Relaxed crystal structures

ScCo2Si2 (I4/mmm), relaxed in r2SCAN+rVV10:
{"group": "I4/mmm", "cell": {"a": 3.737, "c": 9.529}, "sites": [["Sc", "2a", 0, 0, 0], ["Co", "4d", 0, 0.5, 0.25], ["Si", "4e", 0, 0, 0.3755]]}

LaScSi (I4/mmm), relaxed in r2SCAN+rVV10:
{"group": "I4/mmm", "cell": {"a": 4.337, "c": 16.227}, "sites": [["La", "4e", 0, 0, 0.3227], ["Sc", "4c", 0, 0.5, 0], ["Si", "4e", 0, 0, 0.1176]]}

ScRu2Si2 (I4/mmm), relaxed in r2SCAN+rVV10:
{"group": "I4/mmm", "cell": {"a": 4.108, "c": 9.226}, "sites": [["Sc", "2a", 0, 0, 0], ["Ru", "4d", 0, 0.5, 0.25], ["Si", "4e", 0, 0, 0.3707]]}

ScOs2Si2 (I4/mmm), relaxed in r2SCAN+rVV10:
{"group": "I4/mmm", "cell": {"a": 4.104, "c": 9.353}, "sites": [["Sc", "2a", 0, 0, 0], ["Os", "4d", 0, 0.5, 0.25], ["Si", "4e", 0, 0, 0.3744]]}

ScRu3Si2 (P6/mmm), relaxed in r2SCAN+rVV10:
{"group": "P6/mmm", "cell": {"a": 5.395, "c": 3.639}, "sites": [["Sc", "1a", 0, 0, 0], ["Ru", "3g", 0.5, 0, 0.5], ["Si", "2c", "1/3", "2/3", 0]]}

Y2ScSi2 (P4/mbm), relaxed in r2SCAN+rVV10:
{"group": "P4/mbm", "cell": {"a": 7.236, "c": 4.231}, "sites": [["Y", "4h", 0.176, 0.676, 0.5], ["Sc", "2a", 0, 0, 0], ["Si", "4g", 0.3795, 0.8795, 0]]}
